Relaxed structures: Pm-3m RbGeI3(100) on I-42d CuInS2(110)

4 cells of RbGeI3(100) on 3 of CuInS2(110), with [001] along [001]; the film is strained by +0.1% and −4.7% in the plane and +0.9% along its normal. The learned potential PET-MAD placed the film on the substrate, for up to three pairs of terminations. DFT then relaxed up to 6 Å on each side of the interface, with the rest of the substrate held and the rest of the film rigid, and the same atoms of each slab alone.

The interface (36 Cu, 16 Ge, 48 I, 36 In, 16 Rb and 72 S atoms), relaxed in r2SCAN+rVV10:
224
Lattice="-9.0945 6.3681 0 -2.1414 -12.7362 0 0 0 61.44" pbc="T T F"
S -10.19 -2.599 6.779
S -3.413 -2.599 6.779
S -5.731 3.769 6.779
S -3.217 -11.893 6.903
S -5.534 -5.525 6.903
S -7.852 0.843 6.903
In -7.569 -6.739 7.511
In -9.886 -0.371 7.511
In -3.109 -0.371 7.511
Cu -2.995 -9.752 7.579
Cu -5.313 -3.384 7.579
Cu -7.631 2.984 7.579
Cu -6.86 -9.424 8.761
S -4.576 -8.82 8.848
Cu -9.178 -3.056 8.761
Cu -2.401 -3.056 8.761
S -6.894 -2.452 8.848
S -9.212 3.916 8.848
In -11.169 -6.338 8.928
In -4.392 -6.338 8.928
In -6.71 0.03 8.928
S -8.906 -5.392 9.068
S -2.13 -5.392 9.068
S -4.447 0.976 9.068
S -7.78 -8.672 10.754
S -10.098 -2.304 10.754
S -3.321 -2.304 10.754
In -3.325 -9.557 10.863
Cu -7.829 -6.369 10.863
In -5.642 -3.189 10.863
Cu -10.147 -0.001 10.863
Cu -3.37 -0.001 10.863
In -7.96 3.179 10.863
S -5.645 -5.664 10.988
S -7.963 0.704 10.988
S -1.186 0.704 10.988
S -9.049 -5.665 12.7
S -2.272 -5.665 12.7
S -4.59 0.704 12.7
Cu -4.459 -6.368 12.812
In -9.006 -3.184 12.812
In -2.229 -3.184 12.812
Cu -6.777 0 12.812
Cu 0 0 12.812
In -4.547 3.184 12.812
S -4.372 -8.664 12.925
S -6.69 -2.296 12.925
S -9.008 4.072 12.925
S -3.213 -11.848 14.643
S -5.531 -5.48 14.643
S -7.849 0.888 14.643
Cu -3.3 -9.552 14.756
In -7.847 -6.368 14.756
In -1.071 -6.368 14.756
Cu -5.618 -3.184 14.756
In -3.388 0 14.756
Cu -7.936 3.184 14.756
S -10.208 -2.481 14.869
S -3.431 -2.48 14.869
S -5.749 3.888 14.869
S -4.502 -8.849 16.587
S -6.819 -2.481 16.587
S -9.137 3.888 16.587
In -4.459 -6.368 16.699
Cu -9.006 -3.184 16.699
Cu -2.229 -3.184 16.699
In -6.777 0 16.699
In 0 0 16.699
Cu -4.547 3.184 16.699
S -8.919 -5.48 16.812
S -2.143 -5.48 16.812
S -4.46 0.888 16.812
S -7.761 -8.664 18.53
S -10.078 -2.296 18.53
S -3.302 -2.296 18.53
In -3.3 -9.552 18.643
Cu -7.847 -6.368 18.643
Cu -1.071 -6.368 18.643
In -5.618 -3.184 18.643
Cu -3.388 0 18.643
In -7.936 3.184 18.643
S -5.661 -5.665 18.756
S -7.978 0.704 18.756
S -1.202 0.704 18.756
S -9.049 -5.665 20.474
S -2.272 -5.665 20.474
S -4.59 0.704 20.474
Cu -4.459 -6.368 20.586
In -9.006 -3.184 20.586
In -2.229 -3.184 20.586
Cu -6.777 0 20.586
Cu 0 0 20.586
In -4.547 3.184 20.586
S -4.372 -8.664 20.699
S -6.69 -2.296 20.699
S -9.008 4.072 20.699
S -3.213 -11.848 22.417
S -5.531 -5.48 22.417
S -7.849 0.888 22.417
Cu -3.3 -9.552 22.53
In -7.847 -6.368 22.53
In -1.071 -6.368 22.53
Cu -5.618 -3.184 22.53
In -3.388 0 22.53
Cu -7.936 3.184 22.53
S -10.208 -2.481 22.643
S -3.431 -2.48 22.643
S -5.749 3.888 22.643
S -4.509 -8.841 24.341
S -6.825 -2.483 24.354
S -9.13 3.879 24.362
In -4.45 -6.359 24.467
Cu -9.013 -3.174 24.486
Cu -2.235 -3.179 24.49
In -6.795 -0.001 24.483
In -0.01 -0.015 24.469
Cu -4.545 3.159 24.455
S -8.93 -5.48 24.591
S -2.134 -5.485 24.607
S -4.468 0.873 24.596
In -3.261 -9.587 26.348
S -7.726 -8.665 26.294
S -10.09 -2.232 26.294
S -3.349 -2.23 26.265
Cu -7.832 -6.375 26.418
In -5.641 -3.168 26.438
In -7.899 3.225 26.434
S -5.666 -5.652 26.505
S -8.047 0.737 26.508
S -1.261 0.693 26.499
Cu -1.21 -6.277 26.608
Cu -3.522 0.082 26.559
Cu -6.459 -0.125 27.796
In -2.012 -3.516 27.855
Cu -4.297 -6.423 28.122
Cu -8.98 6.25 28.1
In -8.893 -3.237 28.2
In -4.53 2.914 28.213
S -9.007 -5.709 28.253
S -4.423 -8.684 28.364
S -6.672 -2.266 28.481
S -4.508 0.556 28.532
S -9.05 4.024 28.468
S -2.226 -5.757 28.565
I -5.673 -5.523 30.479
I -1.144 0.739 30.518
Ge -8.356 -6.006 30.59
I -10.101 -2.248 30.636
I -5.875 3.914 30.581
Ge -3.744 -9.347 30.758
I -4.171 -9.209 33.781
I -8.746 -6.037 33.845
I -0.828 -4.461 33.803
I -5.382 -1.258 33.812
Rb -4.752 -5.175 34.201
Rb -1.455 -0.532 34.212
Rb -9.236 -2.012 34.329
Rb -6.034 2.641 34.264
I -1.894 -10.821 36.798
Ge -4.168 -9.229 36.798
I -6.442 -7.637 36.798
I -2.496 -6.841 36.798
Ge -8.715 -6.045 36.798
Ge -0.824 -4.453 36.798
I -7.043 -3.657 36.798
I -3.097 -2.861 36.798
Ge -5.371 -1.269 36.798
I -7.645 0.323 36.798
I -3.699 1.119 36.798
I -8.246 4.303 36.798
I -4.168 -9.229 39.737
I -8.715 -6.045 39.737
Rb -4.769 -5.249 39.737
I -0.824 -4.453 39.737
Rb -9.317 -2.065 39.737
I -5.371 -1.269 39.737
Rb -1.425 -0.473 39.737
Rb -5.972 2.711 39.737
I -1.894 -10.821 42.675
Ge -4.168 -9.229 42.675
I -6.442 -7.637 42.675
I -2.496 -6.841 42.675
Ge -8.715 -6.045 42.675
Ge -0.824 -4.453 42.675
I -7.043 -3.657 42.675
I -3.097 -2.861 42.675
Ge -5.371 -1.269 42.675
I -7.645 0.323 42.675
I -3.699 1.119 42.675
I -8.246 4.303 42.675
I -4.168 -9.229 45.613
I -8.715 -6.045 45.613
Rb -4.769 -5.249 45.613
I -0.824 -4.453 45.613
Rb -9.317 -2.065 45.613
I -5.371 -1.269 45.613
Rb -1.425 -0.473 45.613
Rb -5.972 2.711 45.613
I -1.894 -10.821 48.551
Ge -4.168 -9.229 48.551
I -6.442 -7.637 48.551
I -2.496 -6.841 48.551
Ge -8.715 -6.045 48.551
Ge -0.824 -4.453 48.551
I -7.043 -3.657 48.551
I -3.097 -2.861 48.551
Ge -5.371 -1.269 48.551
I -7.645 0.323 48.551
I -3.699 1.119 48.551
I -8.246 4.303 48.551
Rb -4.839 -5.359 51.214
Rb -9.386 -2.175 51.214
Rb -1.331 -0.367 51.329
Rb -5.878 2.817 51.329
I -4.089 -9.116 51.512
I -8.637 -5.932 51.512
I -1.046 -4.776 51.566
I -5.594 -1.592 51.566
I -3.765 1.013 54.066
I -8.313 4.197 54.066
Ge -0.754 -4.351 54.307
Ge -5.301 -1.167 54.307
I -3.486 -3.421 54.65
I -8.034 -0.237 54.65

The strained slab of Pm-3m RbGeI3(100) alone (16 Ge, 48 I and 16 Rb atoms), relaxed in r2SCAN+rVV10:
80
Lattice="-9.0945 6.3681 0 -2.1414 -12.7362 0 0 0 38.4" pbc="T T F"
I -3.023 -12.062 7.3
I -1.549 -8.25 7.303
I -5.67 -6.167 7.306
I -6.623 3.894 7.311
Ge -3.885 -9.511 7.402
Ge -8.363 -6.219 7.405
I -4.38 -9.28 10.186
I -8.751 -5.827 10.187
I -0.834 -4.452 10.337
I -5.383 -1.266 10.32
Rb -4.693 -5.14 10.644
Rb -1.5 -0.59 10.642
Rb -9.253 -1.944 10.666
Rb -6.066 2.593 10.664
I -1.905 -10.82 13.258
Ge -4.179 -9.228 13.258
I -6.453 -7.636 13.258
I -2.507 -6.84 13.258
Ge -8.726 -6.044 13.258
Ge -0.835 -4.452 13.258
I -7.054 -3.656 13.258
I -3.108 -2.86 13.258
Ge -5.382 -1.268 13.258
I -7.655 0.324 13.258
I -3.71 1.12 13.258
I -8.257 4.304 13.258
I -4.179 -9.228 16.197
I -8.726 -6.044 16.197
Rb -4.78 -5.248 16.197
I -0.835 -4.452 16.197
Rb -9.328 -2.064 16.197
I -5.382 -1.268 16.197
Rb -1.436 -0.472 16.197
Rb -5.983 2.712 16.197
I -1.905 -10.82 19.135
Ge -4.179 -9.228 19.135
I -6.453 -7.636 19.135
I -2.507 -6.84 19.135
Ge -8.726 -6.044 19.135
Ge -0.835 -4.452 19.135
I -7.054 -3.656 19.135
I -3.108 -2.86 19.135
Ge -5.382 -1.268 19.135
I -7.655 0.324 19.135
I -3.71 1.12 19.135
I -8.257 4.304 19.135
I -4.179 -9.228 22.073
I -8.726 -6.044 22.073
Rb -4.78 -5.248 22.073
I -0.835 -4.452 22.073
Rb -9.328 -2.064 22.073
I -5.382 -1.268 22.073
Rb -1.436 -0.472 22.073
Rb -5.983 2.712 22.073
I -1.905 -10.82 25.011
Ge -4.179 -9.228 25.011
I -6.453 -7.636 25.011
I -2.507 -6.84 25.011
Ge -8.726 -6.044 25.011
Ge -0.835 -4.452 25.011
I -7.054 -3.656 25.011
I -3.108 -2.86 25.011
Ge -5.382 -1.268 25.011
I -7.655 0.324 25.011
I -3.71 1.12 25.011
I -8.257 4.304 25.011
Rb -4.849 -5.357 27.674
Rb -9.397 -2.173 27.674
Rb -1.342 -0.366 27.789
Rb -5.889 2.818 27.789
I -4.1 -9.114 27.972
I -8.647 -5.93 27.972
I -1.057 -4.774 28.026
I -5.604 -1.59 28.026
I -3.776 1.015 30.527
I -8.323 4.199 30.527
Ge -0.765 -4.349 30.767
Ge -5.312 -1.165 30.767
I -3.497 -3.42 31.11
I -8.044 -0.236 31.11
